Relaxed point defects in AgZn2InS4 (I-4)

Each is one defect in a periodic cell, named by the atoms that it adds and removes. Nearby atoms may have rearranged, and its site needn't be the most stable one. Unless it was free, the lattice is the bulk crystal's, which may come from another functional.

Zn in place of one In atom (Ag6In5S24Zn13, charge -1), relaxed in r2SCAN+rVV10:
48
Lattice="2.7923 -8.3769 -5.5341 2.7923 8.3769 -5.5341 8.3769 -2.7923 5.5341" pbc="T T T"
Zn 5.622 -2.848 -8.284
In 8.37 -0.001 -8.299
S 6.904 -4.291 -7.017
S 4.36 -1.367 -6.935
S 9.916 -1.373 -6.93
S 6.84 1.375 -6.924
S 4.328 4.211 -6.932
Zn 5.636 -5.558 -5.59
Ag 8.335 -2.835 -5.591
Ag 2.81 -2.784 -5.543
Zn 5.557 0.039 -5.484
Zn 11.167 0.001 -5.532
Ag 2.833 2.75 -5.488
Ag 8.338 2.827 -5.493
Zn 5.608 5.54 -5.487
S 6.956 -6.845 -4.145
S 4.24 -4.339 -4.15
S 9.801 -4.327 -4.141
S 6.976 -1.258 -4.147
S 12.544 -1.253 -4.136
S 4.296 1.316 -4.059
S 9.806 1.26 -4.136
S 6.876 4.265 -4.067
S 4.207 6.837 -4.14
Zn 2.804 -5.576 -2.768
Zn 8.372 -5.58 -2.777
In 5.59 -2.777 -2.765
In 11.169 -2.795 -2.753
Zn 2.854 0.048 -2.783
Zn 5.594 2.791 -2.768
Zn 8.319 5.535 -2.797
Zn 8.337 0.05 -2.739
S 7.056 1.487 -1.474
S 9.637 -7.004 -1.398
S 7.118 -4.173 -1.39
S 4.036 -1.44 -1.382
S 9.628 -1.404 -1.389
S 1.535 1.419 -1.401
S 9.625 4.163 -1.4
Ag 5.618 0.024 -0.059
Zn 8.373 -2.785 0.001
Zn 8.329 2.756 -0.05
S 9.77 -4.021 1.398
S 6.979 -1.552 1.396
S 9.731 1.545 1.378
In 8.377 -0.01 2.748
In 8.388 -5.568 2.767
Ag 8.376 -2.801 5.516

In in place of one S atom (Ag6In7S23Zn12, charge +1), loosely relaxed in r2SCAN+rVV10:
48
Lattice="2.7923 -8.3769 -5.5341 2.7923 8.3769 -5.5341 8.3769 -2.7923 5.5341" pbc="T T T"
Zn 5.845 -2.768 -8.122
S 4.371 4.25 -6.988
S 7.008 -4.287 -6.882
S 4.377 -1.404 -6.907
S 9.897 -1.351 -6.936
S 6.83 1.406 -6.934
Zn 5.621 -5.581 -5.605
Zn 5.518 0.073 -5.567
Ag 2.815 -2.789 -5.523
Ag 8.403 -2.76 -5.491
S 4.055 1.273 -4.293
S 4.235 -4.367 -4.185
S 6.857 -1.263 -4.185
S 12.533 -1.246 -4.155
S 9.779 1.276 -4.217
S 6.902 4.379 -4.17
S 6.994 -6.792 -4.134
S 9.848 -4.26 -4.057
S 4.22 6.89 -4.149
Zn 8.657 -0.395 -3.204
In 5.668 2.563 -2.852
In 5.574 -8.328 -2.764
Zn 2.807 -5.582 -2.814
In 5.558 -2.852 -2.772
Zn 2.762 0.03 -2.845
In 11.158 2.779 -2.768
Zn 8.422 -5.568 -2.737
In 11.258 -2.752 -2.667
Zn 8.282 5.544 -2.749
S 4.052 -1.384 -1.468
S 9.666 -6.996 -1.398
S 7.128 -4.167 -1.408
S 9.587 -1.367 -1.388
S 9.487 4.015 -1.399
S 1.535 1.341 -1.349
In 7.211 1.236 -0.894
Ag 11.138 0.138 -0.114
Ag 11.048 5.494 -0.055
Zn 8.403 -8.375 -0.05
Ag 5.52 -5.509 -0.007
Zn 8.357 -2.82 -0.004
Zn 2.788 -2.744 -0.02
Ag 5.295 -0.361 0.376
Zn 8.725 2.926 0.487
S 9.719 -4.072 1.373
S 7.068 -1.607 1.504
S 10.014 1.512 1.647
In 8.448 0.002 2.829

In in place of one S atom (Ag6In7S23Zn12, charge +3), relaxed in r2SCAN+rVV10:
48
Lattice="2.7923 -8.3769 -5.5341 2.7923 8.3769 -5.5341 8.3769 -2.7923 5.5341" pbc="T T T"
Zn 5.657 -2.71 -8.207
S 9.914 -1.35 -6.964
S 6.835 1.386 -6.951
S 4.332 -1.39 -6.867
S 4.367 4.183 -6.93
S 6.855 -4.187 -6.843
Zn 5.61 0.043 -5.58
Zn 5.562 -5.616 -5.523
Ag 2.796 -2.797 -5.481
Ag 8.418 -2.708 -5.523
Ag 2.821 2.821 -5.543
S 4.207 -4.359 -4.156
S 12.54 -1.255 -4.165
S 9.8 1.266 -4.205
S 6.984 4.318 -4.202
S 4.223 6.83 -4.151
S 6.986 -6.775 -4.116
S 9.798 -4.227 -4.066
S 6.873 -1.271 -4.149
S 4.178 1.194 -4.147
Zn 8.743 -0.463 -3.257
In 5.188 3.112 -3.136
In 5.57 -8.344 -2.78
Zn 2.799 -5.603 -2.805
In 5.578 -2.886 -2.767
Zn 8.311 5.602 -2.769
Zn 8.422 -5.58 -2.725
In 11.277 -2.754 -2.691
Zn 2.742 -0.01 -2.743
S 4.064 -1.433 -1.454
S 9.564 4.079 -1.5
S 9.654 -6.975 -1.364
S 7.15 -4.172 -1.394
S 9.613 -1.392 -1.361
S 1.533 1.342 -1.318
In 7.613 0.75 -0.729
Ag 5.589 -5.59 -0.085
Zn 8.4 -8.38 -0.046
Zn 8.371 -2.868 0.025
Zn 2.802 -2.759 -0.047
Ag 11.056 5.466 -0.007
Ag 5.248 -0.268 0.301
Zn 8.756 3.243 0.41
S 9.747 -4.059 1.412
S 7.078 -1.514 1.419
S 9.803 1.516 1.477
In 8.434 -5.653 2.758
In 8.41 -0.011 2.935

In in place of one S atom (Ag6In7S23Zn12, charge -1), loosely relaxed in r2SCAN+rVV10:
48
Lattice="2.7923 -8.3769 -5.5341 2.7923 8.3769 -5.5341 8.3769 -2.7923 5.5341" pbc="T T T"
Zn 5.725 -2.76 -8.263
In 8.367 0.05 -8.255
S 6.837 -4.269 -6.997
S 9.99 -1.322 -6.969
S 4.415 -1.426 -6.897
S 6.831 1.392 -6.877
S 4.363 4.274 -6.948
Ag 8.543 -2.964 -5.807
Zn 5.59 -5.531 -5.566
Ag 2.811 -2.766 -5.509
Zn 5.56 -0.003 -5.484
Ag 8.37 2.769 -5.411
S 6.99 -1.48 -4.409
S 4.12 1.281 -4.281
S 12.628 -1.237 -4.151
S 6.954 4.449 -4.207
S 4.247 6.92 -4.163
S 6.95 -6.745 -4.084
S 4.231 -4.32 -4.115
S 9.775 1.145 -4.11
S 9.779 -4.148 -3.969
Zn 8.314 -0.381 -2.888
Zn 2.802 0.076 -2.851
In 5.645 -2.756 -2.8
In 5.729 2.677 -2.77
Zn 8.39 5.519 -2.758
Zn 2.826 -5.555 -2.744
Zn 8.398 -5.504 -2.699
In 11.352 -2.775 -2.684
In 11.081 2.755 -2.741
S 4.112 -1.32 -1.466
S 9.66 -6.975 -1.392
S 9.765 -1.492 -1.389
S 1.541 1.4 -1.373
S 7.083 -4.149 -1.335
S 9.476 4.02 -1.336
In 7.218 1.017 -1.145
Zn 2.83 -2.691 -0.053
Ag 11.088 5.503 -0.118
Zn 8.428 -8.358 0.022
Zn 8.462 -2.812 -0.028
Ag 11.112 0.138 -0.046
Zn 8.18 2.772 0.323
Ag 5.306 -0.3 0.462
S 9.718 -4.091 1.446
S 7.125 -1.598 1.478
S 9.847 1.632 1.501
In 8.457 0.065 2.779

In in place of one S atom (Ag6In7S23Zn12, charge +2, atomic moments summing to 0.6 μB), relaxed in r2SCAN+rVV10:
48
Lattice="2.7923 -8.3769 -5.5341 2.7923 8.3769 -5.5341 8.3769 -2.7923 5.5341" pbc="T T T"
Zn 5.716 -2.768 -8.221
S 4.384 4.217 -6.962
S 6.897 -4.205 -6.862
S 4.368 -1.408 -6.897
S 9.905 -1.36 -6.937
S 6.839 1.387 -6.935
Zn 5.588 -5.59 -5.564
Zn 5.558 0.055 -5.562
Ag 2.81 -2.786 -5.507
Ag 8.382 -2.727 -5.49
S 4.22 -4.363 -4.165
S 12.531 -1.258 -4.154
S 4.139 1.263 -4.204
S 9.785 1.276 -4.2
S 6.938 4.349 -4.167
S 4.214 6.864 -4.154
S 6.991 -6.793 -4.136
S 9.815 -4.266 -4.086
S 6.875 -1.233 -4.121
Zn 8.73 -0.427 -3.182
In 5.573 -8.35 -2.766
Zn 2.808 -5.604 -2.805
In 5.571 -2.871 -2.763
Zn 2.78 0.017 -2.796
In 5.513 2.802 -2.844
Zn 8.304 5.574 -2.762
Zn 8.424 -5.59 -2.73
In 11.263 -2.773 -2.68
S 9.665 -6.995 -1.38
S 7.143 -4.181 -1.404
S 4.061 -1.417 -1.442
S 9.627 -1.413 -1.364
S 9.532 4.043 -1.449
S 1.54 1.345 -1.343
In 7.177 1.188 -1.017
Ag 11.197 0.055 -0.099
Zn 8.398 -8.378 -0.039
Ag 5.542 -5.533 -0.039
Zn 8.367 -2.85 0.007
Zn 2.785 -2.765 -0.011
Ag 11.063 5.499 -0.035
Ag 5.304 -0.324 0.347
Zn 8.768 3.094 0.45
S 9.747 -4.059 1.397
S 7.071 -1.582 1.461
S 9.897 1.481 1.516
In 8.418 -5.626 2.76
In 8.423 -0.014 2.862

In in place of one S atom (Ag6In7S23Zn12, charge -2, atomic moments summing to 0.5 μB), loosely relaxed in r2SCAN+rVV10:
48
Lattice="2.7923 -8.3769 -5.5341 2.7923 8.3769 -5.5341 8.3769 -2.7923 5.5341" pbc="T T T"
Zn 5.721 -2.766 -8.266
In 8.365 0.052 -8.216
S 6.83 -4.267 -6.989
S 9.997 -1.345 -6.958
S 4.413 -1.427 -6.895
S 6.798 1.405 -6.86
S 4.345 4.256 -6.945
Ag 8.539 -2.976 -5.781
Zn 5.601 -5.546 -5.556
Ag 2.815 -2.773 -5.499
Zn 5.548 0.002 -5.472
Ag 8.367 2.775 -5.418
S 6.996 -1.46 -4.409
S 4.112 1.287 -4.272
S 9.815 1.157 -4.161
S 6.95 4.458 -4.212
S 6.934 -6.766 -4.056
S 4.245 -4.318 -4.108
S 12.632 -1.243 -4.142
S 4.251 6.922 -4.141
S 9.799 -4.189 -3.976
Zn 8.32 -0.282 -2.913
Zn 2.8 0.067 -2.851
In 5.647 -2.727 -2.78
Zn 8.391 5.523 -2.76
Zn 2.824 -5.546 -2.742
Zn 8.396 -5.521 -2.697
In 11.335 -2.778 -2.679
In 5.754 2.664 -2.742
In 11.073 2.763 -2.736
S 4.066 -1.339 -1.463
S 9.677 -6.983 -1.397
S 9.736 -1.488 -1.413
S 1.554 1.397 -1.372
S 7.09 -4.151 -1.338
S 9.502 4.061 -1.333
In 7.182 0.999 -1.14
Zn 2.808 -2.697 -0.053
Ag 11.109 5.502 -0.104
Zn 8.448 -8.371 0.002
Zn 8.457 -2.804 -0.025
Ag 11.088 0.119 -0.047
Zn 8.202 2.764 0.259
Ag 5.346 -0.261 0.4
S 9.723 -4.087 1.433
S 7.117 -1.615 1.489
S 9.842 1.635 1.492
In 8.463 0.047 2.766

In in place of one Ag atom (Ag5In7S24Zn12, charge +2), relaxed in r2SCAN+rVV10:
48
Lattice="2.7923 -8.3769 -5.5341 2.7923 8.3769 -5.5341 8.3769 -2.7923 5.5341" pbc="T T T"
Zn 5.527 -2.822 -8.26
S 6.806 -4.235 -6.947
S 4.336 -1.365 -6.926
S 9.877 -1.401 -6.927
S 6.822 1.366 -6.906
S 4.329 4.182 -6.929
Zn 5.615 -5.54 -5.46
Ag 8.322 -2.819 -5.54
Zn 5.57 -0.007 -5.501
Ag 2.805 2.755 -5.547
S 6.99 -6.849 -4.159
S 9.776 -4.339 -4.163
S 12.545 -1.288 -4.158
S 9.807 1.238 -4.153
S 4.203 6.864 -4.154
S 4.2 -4.311 -4.133
S 6.954 -1.259 -4.144
S 4.197 1.253 -4.12
S 6.947 4.34 -4.122
Zn 8.358 -5.564 -2.764
In 5.599 -2.785 -2.757
Zn 2.835 -0.05 -2.786
Zn 8.373 -0.018 -2.794
In 5.583 2.78 -2.76
In 5.629 -8.299 -2.717
Zn 2.853 -5.561 -2.735
In 11.102 -2.861 -2.717
S 9.624 -6.983 -1.39
S 7.12 -4.167 -1.387
S 4.062 -1.409 -1.377
S 9.634 -1.409 -1.408
S 1.51 1.424 -1.377
S 7.176 1.445 -1.424
S 9.667 4.164 -1.395
Zn 8.337 -8.358 -0.065
Ag 5.577 -5.578 -0.008
Ag 11.172 -5.571 -0.011
Zn 2.834 -2.827 -0.049
Zn 8.382 -2.789 -0.022
Ag 5.638 0.021 -0.049
Zn 8.359 2.754 0.047
S 9.759 -4.025 1.384
S 7.006 -1.543 1.376
S 9.774 1.513 1.386
In 8.452 -5.639 2.688
Zn 5.55 -2.729 2.722
In 8.307 0.052 2.714
In 8.378 -2.793 5.524

In in place of one Ag atom (Ag5In7S24Zn12, charge +1, atomic moments summing to 0.7 μB), relaxed in r2SCAN+rVV10:
48
Lattice="2.7923 -8.3769 -5.5341 2.7923 8.3769 -5.5341 8.3769 -2.7923 5.5341" pbc="T T T"
Zn 5.554 -2.829 -8.256
S 6.846 -4.216 -6.919
S 4.329 -1.373 -6.933
S 9.927 -1.402 -6.914
S 6.834 1.365 -6.927
S 4.321 4.203 -6.926
Zn 5.617 -5.557 -5.497
Ag 8.36 -2.797 -5.527
Zn 5.578 -0.003 -5.532
Ag 2.795 2.769 -5.541
S 9.788 1.235 -4.157
S 6.953 4.315 -4.154
S 6.976 -6.842 -4.143
S 4.21 -4.328 -4.138
S 9.791 -4.335 -4.144
S 6.955 -1.245 -4.147
S 12.491 -1.226 -4.082
S 4.214 1.252 -4.147
S 4.274 6.789 -4.069
Zn 8.365 -5.567 -2.763
In 5.596 -2.784 -2.766
Zn 2.83 -0.034 -2.805
Zn 8.368 -0.003 -2.776
In 5.578 2.791 -2.768
In 5.636 -8.345 -2.714
Zn 2.831 -5.554 -2.733
In 11.109 -2.817 -2.711
S 1.575 1.484 -1.47
S 9.605 4.122 -1.463
S 9.624 -6.996 -1.398
S 7.119 -4.164 -1.39
S 4.043 -1.42 -1.394
S 9.604 -1.406 -1.376
S 7.126 1.422 -1.409
Zn 8.359 -8.36 -0.032
Ag 5.587 -5.593 -0.014
Ag 11.171 -5.593 -0.014
Zn 2.819 -2.825 -0.032
Zn 8.367 -2.793 0.005
In 0.021 -0.002 -0.003
Ag 5.596 0.002 -0.025
Zn 8.35 2.774 0.011
S 9.756 -4.043 1.382
S 6.992 -1.54 1.389
S 9.77 1.558 1.365
In 8.41 -5.631 2.704
Zn 5.541 -2.764 2.713
In 8.341 0.056 2.704

In in place of one Zn atom (Ag6In7S24Zn11, charge +1), loosely relaxed in r2SCAN+rVV10:
48
Lattice="2.7923 -8.3769 -5.5341 2.7923 8.3769 -5.5341 8.3769 -2.7923 5.5341" pbc="T T T"
Zn 5.583 -2.805 -8.309
S 6.846 -4.211 -6.943
S 4.346 -1.367 -6.948
S 9.913 -1.394 -6.929
S 6.913 1.324 -6.859
S 4.255 4.263 -6.861
Zn 5.627 -5.605 -5.569
Ag 8.375 -2.81 -5.546
Zn 5.564 -0.042 -5.5
S 4.274 -4.254 -4.198
S 12.484 -1.334 -4.207
S 6.955 -6.84 -4.142
S 9.772 -4.355 -4.146
S 6.987 -1.253 -4.145
S 4.226 1.245 -4.134
S 9.814 1.242 -4.122
S 6.961 4.333 -4.145
S 4.206 6.837 -4.139
In 5.625 -8.419 -2.798
In 2.789 -5.586 -2.771
Zn 8.37 -5.597 -2.767
Zn 2.785 0.018 -2.766
Zn 8.37 0.014 -2.76
In 5.599 2.792 -2.763
In 11.107 -2.845 -2.738
In 5.64 -2.743 -2.722
S 9.628 -7.006 -1.389
S 7.134 -4.175 -1.393
S 4.035 -1.416 -1.404
S 9.623 -1.415 -1.394
S 1.537 1.432 -1.397
S 7.122 1.413 -1.39
S 9.6 4.174 -1.388
Ag 0.039 -0.036 -0.06
Zn 8.338 -8.354 -0.036
Ag 5.631 -5.556 0.041
Ag 11.139 -5.543 -0.045
Zn 2.825 -2.761 0.029
Zn 8.375 -2.789 0.002
Ag 5.586 -0.013 -0.011
Ag 11.133 -0.047 0.048
Zn 8.368 2.783 0.005
S 9.754 -4.035 1.396
S 7.004 -1.544 1.393
S 9.741 1.546 1.397
In 8.33 -5.525 2.746
Zn 5.584 -2.786 2.757
In 8.369 0.003 2.761

In in place of one Zn atom (Ag6In7S24Zn11, charge -1), loosely relaxed in r2SCAN+rVV10:
48
Lattice="2.7923 -8.3769 -5.5341 2.7923 8.3769 -5.5341 8.3769 -2.7923 5.5341" pbc="T T T"
Zn 5.575 -2.792 -8.303
In 8.416 -0.045 -8.289
S 6.868 -4.21 -6.986
S 4.328 -1.388 -6.94
S 9.923 -1.432 -6.94
S 6.948 1.245 -6.802
S 4.168 4.323 -6.801
Zn 5.64 -5.594 -5.613
Zn 11.112 -0.004 -5.565
Ag 8.364 -2.816 -5.53
Zn 5.573 -0.079 -5.497
S 4.383 -4.168 -4.304
S 6.934 -6.855 -4.165
S 9.741 -4.399 -4.152
S 12.435 -1.347 -4.224
S 6.971 4.36 -4.195
S 7.032 -1.224 -4.127
S 4.24 1.228 -4.137
S 9.842 1.263 -4.105
S 4.189 6.865 -4.118
Zn 8.348 -5.629 -2.779
In 2.841 -5.527 -2.764
In 11.102 -2.851 -2.759
Zn 2.797 0.007 -2.777
Zn 8.412 0.033 -2.754
In 5.633 2.801 -2.795
In 5.671 -2.739 -2.713
S 9.585 -7.013 -1.385
S 7.164 -4.213 -1.375
S 4.014 -1.412 -1.398
S 9.609 -1.422 -1.384
S 1.551 1.405 -1.408
S 7.132 1.402 -1.395
S 9.553 4.213 -1.377
Ag 5.628 -5.585 0.033
Ag 11.105 -5.569 -0.034
Zn 8.375 -2.794 -0.001
Zn 2.772 -2.736 0.025
Ag 0.02 -0.012 -0.032
Ag 5.58 -0.023 -0.016
Zn 8.366 2.781 0.003
Ag 11.133 -0.072 0.052
S 9.752 -4.028 1.393
S 7.017 -1.533 1.39
S 9.743 1.545 1.396
Zn 5.583 -2.78 2.726
In 8.324 -5.488 2.796
In 8.372 0.017 2.796
